Relaxed surfaces of AgHg2AlS4 (I-42m)

Miller indices refer to the conventional cell with roughly a = 5.9 Å, c = 11.2 Å. A slab's termination, or an adsorbate's site, needn't be the most stable one. Unless it was free, the lattice is the bulk crystal's, which may come from another functional.

A (001) slab (3 Ag, 3 Al, 6 Hg and 12 S atoms), relaxed in r2SCAN:
24
Lattice="5.8366 0 0 0 5.8366 0 0 0 30.9838" pbc="T T F"
Hg 0 2.918 8.403
S 1.814 1.465 8.6
S 4.022 4.372 8.6
Ag 0 0 9.81
Al 2.918 2.918 9.965
S 4.286 1.599 11.216
S 1.55 4.238 11.216
Hg 2.918 0 12.669
Hg 0 2.918 12.786
S 1.348 1.317 14.237
S 4.488 4.52 14.237
Al 0 0 15.492
Ag 2.918 2.918 15.492
S 4.488 1.317 16.747
S 1.348 4.52 16.747
Hg 0 2.918 18.198
Hg 2.918 0 18.315
S 1.55 1.599 19.768
S 4.286 4.238 19.768
Al 2.918 2.918 21.019
Ag 0 0 21.174
S 4.022 1.465 22.383
S 1.814 4.372 22.383
Hg 0 2.918 22.581

A (001) slab (3 Ag, 3 Al, 6 Hg and 12 S atoms), relaxed in r2SCAN with the first 12 atoms held:
24
Lattice="5.8366 0 0 0 5.8366 0 0 0 29.7289" pbc="T T F"
S 1.586 1.586 11.473
S 4.251 4.251 11.473
Ag 0 0 12.728
Al 2.918 2.918 12.728
S 4.251 1.586 13.983
S 1.586 4.251 13.983
Hg 2.918 0 15.492
Hg 0 2.918 15.492
S 1.332 1.332 17.001
S 4.504 4.504 17.001
Al 0 0 18.256
Ag 2.918 2.918 18.256
Al 0 0 6.738
Ag 2.918 2.918 8.003
S 4.577 1.259 8.392
S 1.259 4.577 8.392
Hg 2.918 0 9.949
Hg 0 2.918 9.949
S 4.52 1.317 19.511
S 1.317 4.52 19.511
Hg 2.918 0 21.042
Hg 0 2.918 21.042
S 2.181 2.181 22.379
S 3.655 3.655 22.379

A (101) slab (6 Ag, 6 Al, 12 Hg and 24 S atoms), relaxed in r2SCAN:
48
Lattice="5.8366 0 0 0 12.5019 0 0 0 29.8844" pbc="T T F"
S 4.767 4.42 7.835
S 1.805 10.436 7.871
Ag 5.82 11.908 8.19
Hg 2.967 3.5 8.963
S 3.961 0.537 9.128
S 1.389 6.578 9.092
Hg 0.287 8.822 9.056
Al 5.786 4.952 9.731
Al 2.891 11.141 9.717
S 1.181 3.149 10.481
S 4.177 9.402 10.468
Hg 5.713 0.846 10.927
Hg 2.831 7.217 11.044
S 1.578 11.581 11.541
S 4.507 5.392 11.564
Ag 2.916 3.511 12.369
Ag 5.809 9.765 12.437
S 4.537 1.672 13.114
S 1.588 7.932 13.193
Hg 2.908 12.296 13.632
Hg 0.013 5.979 13.67
S 1.326 3.891 14.353
S 4.207 10.181 14.38
Al 5.828 2.152 14.919
Al 2.91 8.426 14.965
S 1.289 0.397 15.505
S 4.244 6.687 15.532
Hg 2.932 4.599 16.214
Hg 5.826 10.784 16.253
S 4.506 2.646 16.691
S 1.619 8.906 16.77
Ag 2.891 0.813 17.448
Ag 5.834 7.067 17.516
S 1.589 5.186 18.32
S 4.496 11.499 18.344
Hg 5.75 3.361 18.841
Hg 2.794 9.732 18.957
S 1.258 1.176 19.416
S 4.099 7.43 19.404
Al 2.868 5.626 20.154
Al 5.809 11.939 20.168
Hg 3.205 1.756 20.828
S 4.307 4 20.793
S 1.043 10.041 20.757
Hg 0.049 7.079 20.921
Ag 2.901 11.173 21.694
S 4.724 0.143 22.013
S 1.849 6.158 22.049
